Relaxed structures from a DFT study of TiF4 adsorbed on Si0.5Ge0.5(100)-(2×1), with one H on each dimer atom

They can include metastable forms and reference structures, such as a clean host or a free molecule. Learned potentials proposed many of the starting structures, and made any amorphous part.

A slab (F4Ge28H24Si28Ti), relaxed in r2SCAN+rVV10 with the first 32 atoms held:
85
Lattice="11.0667 0 0 0 11.0667 0 0 0 28" pbc="T T F"
H 3.598 0.842 5.015
H 9.121 0.841 5.006
H 4.704 1.916 5.021
H 10.257 1.954 5.036
H 0.807 3.582 5.037
H 6.372 3.599 5.017
H 1.93 4.685 5.029
H 7.483 4.721 5.046
H 9.133 6.326 5.044
H 3.584 6.371 5
H 4.724 7.489 5.036
H 10.237 7.505 5.044
H 0.831 9.102 5.049
H 6.342 9.119 5.042
H 1.928 10.234 5.017
H 7.467 10.225 5.018
Ge 2.767 0 5.959
Ge 8.3 0 5.959
Si 0 2.767 5.959
Ge 5.533 2.767 5.959
Ge 2.767 5.533 5.959
Si 8.3 5.533 5.959
Si 0 8.3 5.959
Si 5.533 8.3 5.959
Si 1.383 1.383 7.343
Ge 6.917 1.383 7.343
Si 4.15 4.15 7.343
Ge 9.683 4.15 7.343
Si 1.383 6.917 7.343
Si 6.917 6.917 7.343
Ge 4.15 9.683 7.343
Ge 9.683 9.683 7.343
Si 2.724 2.806 8.673
Si 0.05 5.512 8.702
Ge 5.534 5.534 8.722
Ge 2.753 8.278 8.743
Si 8.258 8.304 8.687
Si 5.551 11.047 8.713
Ge 11.065 0.045 8.762
Ge 8.333 2.74 8.788
Ge 4.118 1.383 9.982
Ge 9.665 6.9 9.983
Si 1.365 4.125 10.133
Si 6.934 4.163 10.062
Si 1.396 9.702 10.059
Si 9.716 1.398 10.232
Ge 4.163 6.92 10.222
Ge 6.91 9.669 10.168
Ge 5.534 2.772 11.363
Si 8.281 5.546 11.357
Ge 11.05 8.324 11.362
Si 2.771 11.059 11.357
Si 0.036 2.763 11.584
Ge 2.726 5.488 11.609
Si 5.542 8.31 11.636
Ge 8.343 11.059 11.64
Si 1.465 1.292 12.826
Si 6.993 6.847 12.841
Si 4.09 9.778 12.834
Ge 6.823 1.43 12.934
Ge 4.218 4.071 12.941
Ge 9.639 4.245 12.853
Ge 1.282 6.977 12.921
Si 9.776 9.602 12.916
Si 0.534 10.566 14.038
Si 4.994 0.456 14.121
Ge 7.756 3.344 14.121
Si 6.048 5.092 14.099
Si 10.525 6.051 14.145
Ge 8.799 7.782 14.132
Ge 2.283 8.856 14.109
Ge 3.259 2.178 14.157
H 5.35 0.039 15.508
H 5.718 5.489 15.499
H 10.868 5.651 15.539
H 0.232 10.94 15.453
H 2.832 2.525 15.589
H 8.129 3.042 15.588
H 8.37 8.156 15.557
H 2.667 8.531 15.56
F 10.782 2.507 15.762
F 8.69 0.407 15.864
Ti 9.771 1.468 16.765
F 10.792 0.505 17.809
F 8.85 2.441 17.892

A slab (F4Ge28H24Si28Ti), relaxed in r2SCAN+rVV10 with the first 32 atoms held:
85
Lattice="11.0667 0 0 0 11.0667 0 0 0 28" pbc="T T F"
H 3.598 0.842 5.015
H 9.121 0.841 5.006
H 4.704 1.916 5.021
H 10.257 1.954 5.036
H 0.807 3.582 5.037
H 6.372 3.599 5.017
H 1.93 4.685 5.029
H 7.483 4.721 5.046
H 9.133 6.326 5.044
H 3.584 6.371 5
H 4.724 7.489 5.036
H 10.237 7.505 5.044
H 0.831 9.102 5.049
H 6.342 9.119 5.042
H 1.928 10.234 5.017
H 7.467 10.225 5.018
Ge 2.767 0 5.959
Ge 8.3 0 5.959
Si 0 2.767 5.959
Ge 5.533 2.767 5.959
Ge 2.767 5.533 5.959
Si 8.3 5.533 5.959
Si 0 8.3 5.959
Si 5.533 8.3 5.959
Si 1.383 1.383 7.343
Ge 6.917 1.383 7.343
Si 4.15 4.15 7.343
Ge 9.683 4.15 7.343
Si 1.383 6.917 7.343
Si 6.917 6.917 7.343
Ge 4.15 9.683 7.343
Ge 9.683 9.683 7.343
Si 2.725 2.807 8.673
Si 0.051 5.513 8.701
Ge 5.534 5.533 8.722
Ge 2.753 8.279 8.743
Si 8.258 8.303 8.688
Si 5.549 11.046 8.713
Ge 11.064 0.045 8.761
Ge 8.332 2.74 8.787
Ge 4.118 1.384 9.982
Ge 9.665 6.899 9.984
Si 1.369 4.13 10.133
Si 6.934 4.163 10.062
Si 1.396 9.702 10.058
Si 9.714 1.398 10.23
Ge 4.165 6.921 10.223
Ge 6.903 9.663 10.168
Ge 5.534 2.773 11.363
Si 8.281 5.545 11.358
Ge 11.051 8.323 11.362
Si 2.77 11.059 11.356
Si 0.039 2.767 11.576
Ge 2.732 5.493 11.615
Si 5.537 8.305 11.647
Ge 8.336 11.054 11.632
Si 1.46 1.295 12.818
Ge 9.64 4.24 12.847
Si 6.996 6.842 12.849
Si 4.087 9.783 12.841
Ge 6.824 1.429 12.928
Ge 4.22 4.071 12.948
Ge 1.281 6.979 12.928
Si 9.772 9.604 12.909
Si 4.992 0.46 14.122
Ge 7.793 3.305 14.146
Si 6.085 5.051 14.08
Si 10.525 6.048 14.144
Ge 8.801 7.78 14.132
Ge 2.243 8.895 14.087
Si 0.492 10.607 14.059
Ge 3.255 2.179 14.153
H 5.345 0.051 15.512
H 5.777 5.423 15.495
H 10.869 5.646 15.537
H 0.163 11.005 15.459
H 2.824 2.529 15.585
H 8.187 2.978 15.595
F 5.3 8.103 15.574
H 8.377 8.152 15.56
H 2.606 8.592 15.556
F 3.236 6.04 16.094
Ti 4.384 7.188 16.773
F 5.502 6.342 17.819
F 3.563 8.29 17.855

A slab (F4Ge28H24Si28Ti), relaxed in r2SCAN+rVV10 with the first 32 atoms held:
85
Lattice="11.0667 0 0 0 11.0667 0 0 0 28" pbc="T T F"
H 3.598 0.842 5.015
H 9.121 0.841 5.006
H 4.704 1.916 5.021
H 10.257 1.954 5.036
H 0.807 3.582 5.037
H 6.372 3.599 5.017
H 1.93 4.685 5.029
H 7.483 4.721 5.046
H 9.133 6.326 5.044
H 3.584 6.371 5
H 4.724 7.489 5.036
H 10.237 7.505 5.044
H 0.831 9.102 5.049
H 6.342 9.119 5.042
H 1.928 10.234 5.017
H 7.467 10.225 5.018
Ge 2.767 0 5.959
Ge 8.3 0 5.959
Si 0 2.767 5.959
Ge 5.533 2.767 5.959
Ge 2.767 5.533 5.959
Si 8.3 5.533 5.959
Si 0 8.3 5.959
Si 5.533 8.3 5.959
Si 1.383 1.383 7.343
Ge 6.917 1.383 7.343
Si 4.15 4.15 7.343
Ge 9.683 4.15 7.343
Si 1.383 6.917 7.343
Si 6.917 6.917 7.343
Ge 4.15 9.683 7.343
Ge 9.683 9.683 7.343
Si 2.725 2.806 8.676
Si 0.05 5.513 8.704
Ge 5.533 5.533 8.719
Ge 2.753 8.277 8.74
Si 8.258 8.303 8.689
Si 5.55 11.047 8.716
Ge 11.065 0.046 8.759
Ge 8.333 2.741 8.786
Ge 4.118 1.383 9.988
Ge 9.665 6.9 9.988
Si 1.366 4.126 10.137
Si 6.933 4.164 10.056
Si 1.396 9.701 10.053
Si 9.718 1.401 10.228
Ge 4.161 6.917 10.219
Ge 6.907 9.666 10.171
Ge 5.538 2.776 11.364
Si 8.277 5.542 11.356
Ge 11.055 8.326 11.362
Si 2.766 11.055 11.357
Si 0.036 2.765 11.586
Ge 2.728 5.491 11.616
Si 5.535 8.302 11.637
Ge 8.345 11.062 11.632
Si 1.452 1.28 12.826
Si 6.983 6.836 12.841
Si 4.079 9.767 12.834
Ge 6.838 1.442 12.929
Ge 4.232 4.084 12.947
Ge 9.625 4.234 12.853
Ge 1.293 6.991 12.928
Si 9.785 9.615 12.909
Si 5.013 0.441 14.098
Ge 3.282 2.159 14.107
Si 6.066 5.078 14.123
Si 10.505 6.07 14.102
Ge 8.785 7.798 14.109
Ge 2.268 8.874 14.133
Si 0.512 10.588 14.083
Ge 7.777 3.326 14.17
H 5.349 0.042 15.496
H 5.716 5.494 15.512
H 10.813 5.705 15.518
H 8.374 8.154 15.545
H 0.166 10.997 15.476
H 2.892 2.462 15.57
F 0.219 2.987 15.599
H 8.186 2.982 15.61
H 2.67 8.527 15.573
F 2.304 5.033 16.07
Ti 1.163 3.896 16.78
F 0.066 4.764 17.829
F 1.987 2.799 17.866
